Relaxed surfaces of MgV3O9 (C2/c)

Miller indices refer to the conventional cell with roughly a = 14.7 Å, b = 7.3 Å, c = 10.5 Å, beta = 127.2°. A slab's termination, or an adsorbate's site, needn't be the most stable one. Unless it was free, the lattice is the bulk crystal's, which may come from another functional.

A (10-1) slab (6 Mg, 54 O and 18 V atoms, net moment 2 μB), relaxed in r2SCAN:
78
Lattice="7.2104 0 0 0 11.4179 0 0 0 29.6309" pbc="T T F"
O 0.368 11.017 7.518
O 3.33 5.916 7.557
O 2.477 2.739 8.416
O 5.023 10.383 8.44
O 5.653 4.872 8.54
V 3.951 5.185 8.794
V 6.795 10.437 8.767
O 3.226 3.504 9.153
O 0.148 8.933 9.21
O 2.614 0.017 9.401
O 1.001 5.756 9.421
O 3.053 8.782 9.712
V 3.752 10.275 9.653
O 0.301 3.164 9.829
V 6.976 4.711 9.766
Mg 1.457 7.655 9.92
Mg 1.46 1.508 9.967
O 7.049 0.24 10.206
O 3.752 6.138 10.292
O 4.615 10.633 11.196
O 6.194 5.15 11.297
O 2.429 1.847 11.652
V 6.16 11.249 11.714
V 4.581 5.645 11.813
O 0.87 7.498 11.788
O 3.697 4.295 12.363
O 7.068 10.026 12.497
O 6.039 1.127 12.676
V 2.717 2.859 12.928
O 4.591 6.839 12.889
V 0.708 8.534 13.067
O 1.164 3.458 13.483
O 2.327 9.009 13.557
O 3.602 2.144 14.096
O 4.355 10.848 14.197
O 6.331 5.195 14.345
O 7.028 7.882 14.269
Mg 5.336 1.088 14.7
V 0.087 3.96 14.815
V 3.398 9.669 14.815
Mg 5.336 6.832 14.931
O 6.331 2.725 15.286
O 7.028 0.039 15.362
O 4.355 8.491 15.434
O 3.602 5.777 15.535
O 1.164 4.462 16.148
O 2.327 10.329 16.074
V 0.708 10.805 16.564
O 4.591 1.082 16.742
V 2.717 5.062 16.703
O 6.039 6.794 16.955
O 7.068 9.312 17.134
O 3.697 3.626 17.268
O 0.87 0.423 17.843
V 4.581 2.276 17.818
V 6.16 8.09 17.917
O 2.429 6.074 17.979
O 6.194 2.77 18.334
O 4.615 8.705 18.435
O 3.752 1.783 19.338
O 7.049 7.681 19.424
Mg 1.457 0.266 19.71
Mg 1.46 6.413 19.664
O 0.301 4.757 19.802
V 6.976 3.21 19.865
O 3.053 10.556 19.919
V 3.752 9.063 19.978
O 1.001 2.165 20.21
O 2.614 7.904 20.23
O 0.148 10.406 20.421
O 3.226 4.417 20.478
V 3.951 2.736 20.836
V 6.795 8.902 20.864
O 5.653 3.049 21.09
O 2.477 5.182 21.215
O 5.023 8.955 21.191
O 3.33 2.004 22.074
O 0.368 8.322 22.113

A (110) slab (4 Mg, 36 O and 12 V atoms, net moment 2 μB), relaxed in r2SCAN with the first 21 atoms held:
52
Lattice="7.958 0 0 -2.496 8.5482 0 0 0 26.4584" pbc="T T F"
O 2.26 3.322 10.959
V 3.792 3.604 11.447
Mg 0.712 2.087 11.569
O 4.691 2.087 11.569
O -0.536 6.361 11.569
V 5.59 0.571 11.691
O 7.123 0.853 12.179
O -0.199 3.708 12.433
O 2.359 8.093 12.757
V -0.31 5.275 12.945
O 3.776 4.328 13.099
O 1.712 1.867 13.36
O 1.04 5.674 13.771
O 6.206 5.483 14.008
V 4.54 5.193 14.392
O -0.089 8.2 14.494
Mg 1.81 7.405 14.609
O 3.71 6.61 14.724
V 1.576 1.068 14.826
O -0.089 0.779 15.21
O 5.076 0.588 15.446
O -0.155 1.819 7.204
O 5.563 4.024 7.909
O 3.295 6.798 7.915
O -1.098 4.247 8.09
O 5.301 1.065 8.157
V 6.749 2.292 8.286
V 2.522 8.017 8.738
Mg 4.712 5.806 8.831
O 0.863 7.583 9.116
O -1.856 7.065 9.231
O -0.547 2.177 9.789
V -0.586 7.508 10.195
O 3.31 8.022 10.248
O 4.492 4.667 10.383
O 1.664 0.45 10.796
O 2.286 2.091 16.048
O 4.649 4.611 16.1
V 6.448 0.662 16.324
O 1.523 6.602 16.454
O -1.262 6.381 16.909
V 5.045 6.126 17.19
O 6.235 2.007 17.28
O 4.223 7.67 17.276
O 0.689 4.115 17.527
V 0.454 5.873 17.494
V 1.733 2.64 17.69
Mg 4.867 3.321 17.734
O 0.932 1.446 18.373
O 3.174 2.912 18.496
O 4.959 5.252 18.551
O 0.71 6.474 18.949

A (100) slab (4 Mg, 36 O and 12 V atoms), relaxed in r2SCAN with the first 20 atoms held:
52
Lattice="7.2104 0 0 0 10.1442 0 0 0 25.6574" pbc="T T F"
O 4.857 1.395 10.953
O 2.353 6.467 10.953
O 2.796 3.282 11.162
O 4.414 8.354 11.162
V 6.467 0.794 11.5
V 0.744 5.866 11.5
O 0.192 2.054 12.016
O 7.019 7.126 12.016
O 0.944 4.803 12.723
O 6.266 9.875 12.723
Mg 1.803 2.93 12.934
Mg 5.408 8.002 12.934
O 2.661 1.056 13.146
O 4.549 6.128 13.146
O 3.414 3.805 13.853
O 3.797 8.877 13.853
V 4.349 5.066 14.369
V 2.861 10.138 14.369
O 0.809 2.577 14.707
O 6.401 7.649 14.707
O 1.091 0.098 7.447
O 6.12 5.17 7.447
Mg 1.519 1.846 8.031
Mg 5.691 6.918 8.031
O 7.196 2.85 8.311
O 0.014 7.922 8.311
O 3.212 2.014 8.765
V 6.423 4.236 8.798
O 3.998 7.086 8.765
V 0.788 9.308 8.798
O 4.918 3.968 9.614
O 2.293 9.04 9.614
O 7.12 0.111 9.945
O 0.09 5.184 9.945
V 3.901 2.625 10.172
V 3.309 7.697 10.172
O 5.933 4.344 14.949
O 1.278 9.416 14.949
V 6.981 3.25 15.742
V 0.23 8.322 15.742
O 3.674 0.784 15.755
O 3.537 5.856 15.755
O 6.126 2.011 16.551
O 1.085 7.083 16.551
O 0.732 4.347 16.918
O 6.479 9.419 16.918
V 4.942 0.637 16.965
V 2.269 5.71 16.965
O 2.072 3.883 17.146
O 5.138 8.955 17.146
O 4.336 1.085 18.336
O 2.875 6.157 18.336

A (11-1) slab (4 Mg, 36 O and 12 V atoms, net moment 2 μB), relaxed in r2SCAN with the first 21 atoms held:
52
Lattice="7.958 0 0 0.7705 8.8717 0 0 0 25.8745" pbc="T T F"
O 4.307 1.103 11.342
O 1.514 0.802 11.383
O 2.394 5.637 11.398
V 7.807 0.328 11.464
O 8.442 7.613 11.985
V 6.361 5.038 12.187
O 5.625 3.56 12.261
O 6.976 1.131 12.677
O 7.893 4.908 12.736
Mg 5.077 1.789 13.138
Mg 1.483 6.225 13.138
O 5.462 6.225 13.138
O 3.031 7.542 13.54
O 3.177 2.448 13.599
O 4.528 0.019 14.015
V 4.563 7.413 14.089
O 2.482 4.838 14.291
V 2.347 3.251 14.812
O 5.847 2.476 14.934
O 0.681 2.777 14.893
O 8.53 6.814 14.878
O 0.782 8.606 7.155
O 5.836 1.315 7.694
O 6.376 5.058 7.676
O 0.427 2.383 7.878
Mg 8.058 4.24 7.87
V 7.424 1.009 8.078
O 5.822 7.51 8.741
V 5.664 5.89 8.942
O 1.218 5.256 8.988
O 3.964 5.468 9.049
O 3.082 0.829 9.094
Mg 5.034 0.435 9.382
O 7.051 0.572 9.852
V 2.541 4.941 9.946
O 2.672 3.22 10.288
O 6.432 5.454 10.436
V 2.875 1.514 10.563
V 7.214 2.17 15.743
O 4.509 6.889 15.79
O 7.411 0.493 16.097
O 3.22 3.091 16.341
V 8.34 7.569 16.357
O 6.929 6.915 17.232
O 1.71 7.232 17.183
O 6.99 3.107 17.267
V 5.186 6.698 17.385
V 4.295 3.38 17.744
O 5.874 2.409 17.796
O 4.733 5.053 17.958
O 4.625 7.816 18.334
O 3.543 2.847 19.008

A (100) slab with N added as an adsorbate (4 Mg, 1 N, 36 O and 12 V atoms), relaxed in RPBE with the first 36 atoms held:
53
Lattice="7.3347 0 0 0 10.6393 0 0 0 26.0663" pbc="T T F"
O 6.912 0.76 6.063
O 0.423 6.08 6.063
O 1.85 3.871 6.765
O 5.485 9.191 6.765
V 6.085 0.234 7.314
V 1.25 5.553 7.314
O 3.088 3.725 7.415
O 4.247 9.045 7.415
O 4.818 1.43 7.824
O 2.517 6.75 7.824
O 7.226 0 8.629
O 0.108 5.32 8.629
V 3.906 2.709 8.66
V 3.428 8.029 8.66
O 4.985 3.892 9.367
O 2.35 9.212 9.367
O 2.937 2.035 9.798
O 4.397 7.355 9.798
V 6.553 4.517 10
V 0.781 9.837 10
O 0.191 3.286 10.596
O 7.144 8.606 10.596
O 1.024 0.328 11.192
O 6.311 5.647 11.192
Mg 1.834 2.262 11.586
Mg 5.501 7.582 11.586
O 2.643 4.197 11.98
O 4.691 9.516 11.98
O 3.477 1.238 12.577
O 3.858 6.558 12.577
V 4.449 0.007 13.172
V 2.886 5.327 13.172
O 0.73 2.489 13.374
O 6.605 7.809 13.374
O 6.017 0.632 13.805
O 1.317 5.952 13.805
V 7.059 1.858 14.486
V 0.294 7.216 14.515
O 3.677 9.917 14.684
O 3.735 4.831 14.784
O 5.893 3.161 14.991
O 1.305 8.526 15.239
O 0.793 0.659 15.538
O 6.745 6.546 15.777
V 4.461 3.59 15.884
V 2.843 9.018 15.945
Mg 4.876 6.235 16.041
N 0.406 1.728 16.303
O 3.547 2.293 16.439
O 3.707 7.67 16.416
Mg 2.207 1.144 17.091
O 4.88 4.567 17.169
O 2.628 9.95 17.356

A (100) slab with N added as an adsorbate (4 Mg, 1 N, 36 O and 12 V atoms), relaxed in RPBE with the first 36 atoms held:
53
Lattice="7.3347 0 0 0 10.6393 0 0 0 26.0663" pbc="T T F"
O 4.669 4.611 6.375
O 2.666 9.931 6.375
Mg 2.238 1.074 6.911
Mg 5.097 6.394 6.911
O 3.665 2.247 7.224
O 3.67 7.567 7.224
O 0.518 1.251 7.638
O 6.816 6.571 7.638
V 4.482 3.619 7.735
V 2.853 8.938 7.735
O 6.066 3.239 8.377
O 1.269 8.558 8.377
V 7.061 1.865 9.005
O 3.667 4.524 9.005
V 0.274 7.184 9.005
O 3.667 9.844 9.005
O 6.017 0.632 9.761
O 1.317 5.952 9.761
O 0.73 2.489 10.192
O 6.605 7.809 10.192
V 4.449 0.007 10.394
V 2.886 5.327 10.394
O 3.477 1.238 10.99
O 3.858 6.558 10.99
O 2.643 4.197 11.586
O 4.691 9.516 11.586
Mg 1.834 2.262 11.98
Mg 5.501 7.582 11.98
O 1.024 0.328 12.374
O 6.311 5.647 12.374
O 0.191 3.286 12.97
O 7.144 8.606 12.97
V 6.553 4.517 13.566
V 0.781 9.837 13.566
O 2.937 2.035 13.768
O 4.397 7.355 13.768
O 4.994 3.762 14.199
O 2.34 9.186 14.168
V 3.814 2.754 14.946
V 3.371 7.941 14.911
O 0.018 5.279 14.992
O 0.052 0.052 15.171
O 2.385 6.744 15.682
N 0.099 1.208 15.802
O 5.468 9.313 15.755
O 4.507 1.538 15.989
O 2.908 4.01 15.987
V 1.23 5.422 16.272
O 4.273 8.725 16.27
V 5.846 0.364 16.475
O 1.75 3.731 16.802
O 0.491 5.996 17.554
O 6 0.221 18.054

A (100) slab with N added as an adsorbate (4 Mg, 1 N, 36 O and 12 V atoms), relaxed in RPBE with the first 36 atoms held:
53
Lattice="7.3347 0 0 0 10.6393 0 0 0 26.0663" pbc="T T F"
O 4.669 4.611 6.375
O 2.666 9.931 6.375
Mg 2.238 1.074 6.911
Mg 5.097 6.394 6.911
O 3.665 2.247 7.224
O 3.67 7.567 7.224
O 0.518 1.251 7.638
O 6.816 6.571 7.638
V 4.482 3.619 7.735
V 2.853 8.938 7.735
O 6.066 3.239 8.377
O 1.269 8.558 8.377
V 7.061 1.865 9.005
O 3.667 4.524 9.005
V 0.274 7.184 9.005
O 3.667 9.844 9.005
O 6.017 0.632 9.761
O 1.317 5.952 9.761
O 0.73 2.489 10.192
O 6.605 7.809 10.192
V 4.449 0.007 10.394
V 2.886 5.327 10.394
O 3.477 1.238 10.99
O 3.858 6.558 10.99
O 2.643 4.197 11.586
O 4.691 9.516 11.586
Mg 1.834 2.262 11.98
Mg 5.501 7.582 11.98
O 1.024 0.328 12.374
O 6.311 5.647 12.374
O 0.191 3.286 12.97
O 7.144 8.606 12.97
V 6.553 4.517 13.566
V 0.781 9.837 13.566
O 2.937 2.035 13.768
O 4.397 7.355 13.768
O 4.966 3.853 14.18
O 2.356 9.113 14.195
V 3.824 2.773 14.924
O 0.243 5.233 14.939
O 7.039 10.554 14.902
V 3.547 8.075 14.969
O 4.764 1.557 15.802
O 2.654 6.803 15.792
O 2.712 3.824 15.882
V 1.644 5.273 16.019
O 5.112 8.649 16.029
V 5.69 10.616 16.067
O 4.016 9.6 16.36
O 6.347 0.124 17.507
O 1.092 5.283 17.517
N 0.795 2.413 18.991
O 7.227 2.721 19.619

A (100) slab (4 Mg, 36 O and 12 V atoms), relaxed in RPBE with the first 36 atoms held:
52
Lattice="7.3347 0 0 0 10.6393 0 0 0 26.0663" pbc="T T F"
O 4.669 4.611 6.375
O 2.666 9.931 6.375
Mg 2.238 1.074 6.911
Mg 5.097 6.394 6.911
O 3.665 2.247 7.224
O 3.67 7.567 7.224
O 0.518 1.251 7.638
O 6.816 6.571 7.638
V 4.482 3.619 7.735
V 2.853 8.938 7.735
O 6.066 3.239 8.377
O 1.269 8.558 8.377
V 7.061 1.865 9.005
O 3.667 4.524 9.005
V 0.274 7.184 9.005
O 3.667 9.844 9.005
O 6.017 0.632 9.761
O 1.317 5.952 9.761
O 0.73 2.489 10.192
O 6.605 7.809 10.192
V 4.449 0.007 10.394
V 2.886 5.327 10.394
O 3.477 1.238 10.99
O 3.858 6.558 10.99
O 2.643 4.197 11.586
O 4.691 9.516 11.586
Mg 1.834 2.262 11.98
Mg 5.501 7.582 11.98
O 1.024 0.328 12.374
O 6.311 5.647 12.374
O 0.191 3.286 12.97
O 7.144 8.606 12.97
V 6.553 4.517 13.566
V 0.781 9.837 13.566
O 2.937 2.035 13.768
O 4.397 7.355 13.768
O 4.914 3.854 14.104
O 2.29 9.097 14.28
O 7.225 0.02 14.946
V 3.876 2.751 14.895
V 3.359 7.853 14.926
O 7.278 5.269 15.042
O 2.448 6.483 15.476
O 4.76 9.353 15.711
O 4.845 1.602 15.793
V 5.867 0.1 16.064
O 2.875 3.794 16.119
V 1.312 5.185 16.17
O 1.532 3.332 16.41
O 4.259 8.287 16.516
O 6.375 0.039 17.565
O 0.821 5.731 17.575

A (100) slab with CO added as an adsorbate (1 C, 4 Mg, 37 O and 12 V atoms), relaxed in r2SCAN with the first 36 atoms held:
54
Lattice="7.2104 0 0 0 10.1442 0 0 0 25.6574" pbc="T T F"
O 4.327 1.161 6.084
O 2.884 6.233 6.084
O 2.042 3.956 7.229
O 5.169 9.028 7.229
V 4.939 0.703 7.448
V 2.271 5.775 7.448
O 0.718 4.417 7.533
O 6.493 9.489 7.533
O 6.088 2.111 7.885
O 1.123 7.183 7.885
O 3.674 0.8 8.654
V 6.978 3.314 8.704
O 3.537 5.872 8.654
V 0.232 8.386 8.704
O 5.958 4.464 9.491
O 1.252 9.536 9.491
O 0.809 2.577 9.7
O 6.401 7.649 9.7
V 4.349 5.066 10.038
V 2.861 10.138 10.038
O 3.414 3.805 10.554
O 3.797 8.877 10.554
O 2.661 1.056 11.262
O 4.549 6.128 11.262
Mg 1.803 2.93 11.473
Mg 5.408 8.002 11.473
O 0.944 4.803 11.684
O 6.266 9.875 11.684
O 0.192 2.054 12.392
O 7.019 7.126 12.392
V 6.467 0.794 12.908
V 0.744 5.866 12.908
O 2.796 3.282 13.246
O 4.414 8.354 13.246
O 4.857 1.395 13.455
O 2.353 6.467 13.455
V 3.358 7.632 14.249
V 3.851 2.588 14.267
O 0.024 5.091 14.387
O 0.111 0.279 14.458
O 2.335 8.928 14.911
O 4.805 3.903 14.998
O 3.02 1.843 15.512
O 4.054 6.973 15.621
V 0.755 9.181 15.555
V 6.363 4.295 15.664
Mg 1.165 1.615 15.761
O 7.057 7.833 15.834
O 7.126 2.92 16.181
Mg 5.587 7.017 16.676
O 0.927 10.11 16.911
O 6.162 5.256 17.019
C 5.289 8.702 18.296
O 5.184 9.587 18.972

A (100) slab with CO added as an adsorbate (1 C, 4 Mg, 37 O and 12 V atoms), relaxed in r2SCAN with the first 38 atoms held:
54
Lattice="7.2104 0 0 0 10.1442 0 0 0 25.6574" pbc="T T F"
O 1.092 0.102 6.197
O 6.118 5.174 6.197
Mg 1.521 1.852 6.776
Mg 5.69 6.924 6.776
O 7.198 2.856 7.056
O 0.012 7.928 7.056
O 3.212 2.018 7.514
V 6.423 4.239 7.547
O 3.998 7.09 7.514
V 0.788 9.311 7.547
O 4.92 3.969 8.365
O 2.291 9.041 8.365
O 7.118 0.112 8.694
O 0.092 5.184 8.694
V 3.901 2.626 8.922
V 3.309 7.698 8.922
O 4.857 1.395 9.703
O 2.353 6.467 9.703
O 2.796 3.282 9.912
O 4.414 8.354 9.912
V 6.467 0.794 10.25
V 0.744 5.866 10.25
O 0.192 2.054 10.766
O 7.019 7.126 10.766
O 0.944 4.803 11.473
O 6.266 9.875 11.473
Mg 1.803 2.93 11.684
Mg 5.408 8.002 11.684
O 2.661 1.056 11.896
O 4.549 6.128 11.896
O 3.414 3.805 12.603
O 3.797 8.877 12.603
V 4.349 5.066 13.119
V 2.861 10.138 13.119
O 0.809 2.577 13.457
O 6.401 7.649 13.457
O 5.958 4.464 13.666
O 1.252 9.536 13.666
O 3.91 0.705 14.451
V 7.08 3.422 14.475
O 3.364 5.842 14.476
V 0.13 8.463 14.516
O 1.078 7.305 15.307
O 6.114 2.332 15.387
O 0.934 4.521 15.418
V 5.215 0.736 15.622
O 5.828 8.994 15.64
V 2.126 5.774 15.67
O 6.914 9.959 15.857
O 4.574 0.867 17.039
O 1.618 1.915 17.005
O 2.96 5.249 17.135
O 2.391 6.538 17.284
C 1.683 1.773 18.122

A (100) slab with CO added as an adsorbate (1 C, 4 Mg, 37 O and 12 V atoms), relaxed in r2SCAN with the first 38 atoms held:
54
Lattice="7.2104 0 0 0 10.1442 0 0 0 25.6574" pbc="T T F"
O 1.092 0.102 6.197
O 6.118 5.174 6.197
Mg 1.521 1.852 6.776
Mg 5.69 6.924 6.776
O 7.198 2.856 7.056
O 0.012 7.928 7.056
O 3.212 2.018 7.514
V 6.423 4.239 7.547
O 3.998 7.09 7.514
V 0.788 9.311 7.547
O 4.92 3.969 8.365
O 2.291 9.041 8.365
O 7.118 0.112 8.694
O 0.092 5.184 8.694
V 3.901 2.626 8.922
V 3.309 7.698 8.922
O 4.857 1.395 9.703
O 2.353 6.467 9.703
O 2.796 3.282 9.912
O 4.414 8.354 9.912
V 6.467 0.794 10.25
V 0.744 5.866 10.25
O 0.192 2.054 10.766
O 7.019 7.126 10.766
O 0.944 4.803 11.473
O 6.266 9.875 11.473
Mg 1.803 2.93 11.684
Mg 5.408 8.002 11.684
O 2.661 1.056 11.896
O 4.549 6.128 11.896
O 3.414 3.805 12.603
O 3.797 8.877 12.603
V 4.349 5.066 13.119
V 2.861 10.138 13.119
O 0.809 2.577 13.457
O 6.401 7.649 13.457
O 5.958 4.464 13.666
O 1.252 9.536 13.666
O 3.894 0.706 14.454
V 7.079 3.425 14.476
O 3.403 5.836 14.476
V 0.105 8.501 14.501
O 1.067 7.362 15.349
O 6.117 2.323 15.407
O 0.918 4.481 15.437
V 5.203 0.758 15.625
V 2.044 5.85 15.572
O 5.81 9.006 15.601
O 6.895 9.968 15.849
O 3.444 3.324 16.425
O 2.573 5.93 17.049
O 4.577 0.817 17.056
C 3.421 3.292 17.591
O 3.396 3.261 18.746

A (100) slab (4 Mg, 36 O and 12 V atoms), relaxed in r2SCAN with the first 36 atoms held:
52
Lattice="7.2104 0 0 0 10.1442 0 0 0 25.6574" pbc="T T F"
O 4.327 1.161 6.084
O 2.884 6.233 6.084
O 2.042 3.956 7.229
O 5.169 9.028 7.229
V 4.939 0.703 7.448
V 2.271 5.775 7.448
O 0.718 4.417 7.533
O 6.493 9.489 7.533
O 6.088 2.111 7.885
O 1.123 7.183 7.885
O 3.674 0.8 8.654
V 6.978 3.314 8.704
O 3.537 5.872 8.654
V 0.232 8.386 8.704
O 5.958 4.464 9.491
O 1.252 9.536 9.491
O 0.809 2.577 9.7
O 6.401 7.649 9.7
V 4.349 5.066 10.038
V 2.861 10.138 10.038
O 3.414 3.805 10.554
O 3.797 8.877 10.554
O 2.661 1.056 11.262
O 4.549 6.128 11.262
Mg 1.803 2.93 11.473
Mg 5.408 8.002 11.473
O 0.944 4.803 11.684
O 6.266 9.875 11.684
O 0.192 2.054 12.392
O 7.019 7.126 12.392
V 6.467 0.794 12.908
V 0.744 5.866 12.908
O 2.796 3.282 13.246
O 4.414 8.354 13.246
O 4.857 1.395 13.455
O 2.353 6.467 13.455
V 3.324 7.665 14.239
V 3.877 2.613 14.255
O 0.048 5.133 14.416
O 0.062 0.32 14.503
O 2.24 8.943 14.799
O 4.833 3.95 14.937
O 3.074 1.897 15.529
V 0.737 9.244 15.601
Mg 1.218 1.67 15.736
V 6.373 4.298 15.658
O 3.968 7.055 15.665
O 7.013 7.95 16.043
O 7.128 2.92 16.166
Mg 5.546 6.973 16.62
O 1.07 0.051 16.898
O 6.131 5.241 17.018

A (100) slab with H added as an adsorbate (1 H, 4 Mg, 36 O and 12 V atoms), relaxed in RPBE with the first 36 atoms held:
53
Lattice="7.3347 0 0 0 10.6393 0 0 0 26.0663" pbc="T T F"
O 4.669 4.611 6.375
O 2.666 9.931 6.375
Mg 2.238 1.074 6.911
Mg 5.097 6.394 6.911
O 3.665 2.247 7.224
O 3.67 7.567 7.224
O 0.518 1.251 7.638
O 6.816 6.571 7.638
V 4.482 3.619 7.735
V 2.853 8.938 7.735
O 6.066 3.239 8.377
O 1.269 8.558 8.377
V 7.061 1.865 9.005
O 3.667 4.524 9.005
V 0.274 7.184 9.005
O 3.667 9.844 9.005
O 6.017 0.632 9.761
O 1.317 5.952 9.761
O 0.73 2.489 10.192
O 6.605 7.809 10.192
V 4.449 0.007 10.394
V 2.886 5.327 10.394
O 3.477 1.238 10.99
O 3.858 6.558 10.99
O 2.643 4.197 11.586
O 4.691 9.516 11.586
Mg 1.834 2.262 11.98
Mg 5.501 7.582 11.98
O 1.024 0.328 12.374
O 6.311 5.647 12.374
O 0.191 3.286 12.97
O 7.144 8.606 12.97
V 6.553 4.517 13.566
V 0.781 9.837 13.566
O 2.937 2.035 13.768
O 4.397 7.355 13.768
O 4.979 3.778 14.098
O 2.322 9.2 14.22
V 3.918 2.676 14.904
O 0.017 5.237 15.011
V 3.418 7.992 14.962
O 7.242 10.599 14.956
O 4.809 1.392 15.69
O 2.401 6.686 15.771
O 4.377 8.682 16.095
O 3.145 3.767 16.161
V 6.38 0.684 16.332
V 1.18 5.561 16.315
O 1.97 3.912 16.858
O 7.265 1.85 16.961
H 5.503 9.447 17.306
O 0.39 6.097 17.588
O 6.078 10.181 17.648

A (100) slab (4 Mg, 36 O and 12 V atoms), relaxed in RPBE with the first 36 atoms held:
52
Lattice="7.3347 0 0 0 10.6393 0 0 0 26.0663" pbc="T T F"
O 4.669 4.611 6.375
O 2.666 9.931 6.375
Mg 2.238 1.074 6.911
Mg 5.097 6.394 6.911
O 3.665 2.247 7.224
O 3.67 7.567 7.224
O 0.518 1.251 7.638
O 6.816 6.571 7.638
V 4.482 3.619 7.735
V 2.853 8.938 7.735
O 6.066 3.239 8.377
O 1.269 8.558 8.377
V 7.061 1.865 9.005
O 3.667 4.524 9.005
V 0.274 7.184 9.005
O 3.667 9.844 9.005
O 6.017 0.632 9.761
O 1.317 5.952 9.761
O 0.73 2.489 10.192
O 6.605 7.809 10.192
V 4.449 0.007 10.394
V 2.886 5.327 10.394
O 3.477 1.238 10.99
O 3.858 6.558 10.99
O 2.643 4.197 11.586
O 4.691 9.516 11.586
Mg 1.834 2.262 11.98
Mg 5.501 7.582 11.98
O 1.024 0.328 12.374
O 6.311 5.647 12.374
O 0.191 3.286 12.97
O 7.144 8.606 12.97
V 6.553 4.517 13.566
V 0.781 9.837 13.566
O 2.937 2.035 13.768
O 4.397 7.355 13.768
O 4.955 3.829 14.201
O 2.345 9.245 14.197
V 3.853 2.71 14.932
O 7.215 10.6 14.926
O 0.025 5.256 14.993
V 3.431 8.044 14.956
O 4.706 1.521 15.833
O 2.438 3.671 15.769
O 2.363 6.779 15.774
O 4.417 8.766 16.03
V 6.445 0.891 16.284
V 1.212 5.588 16.307
O 0.039 2.221 16.584
O 2.405 4.234 17.026
O 0.41 6.142 17.559
O 6.436 0.068 17.693
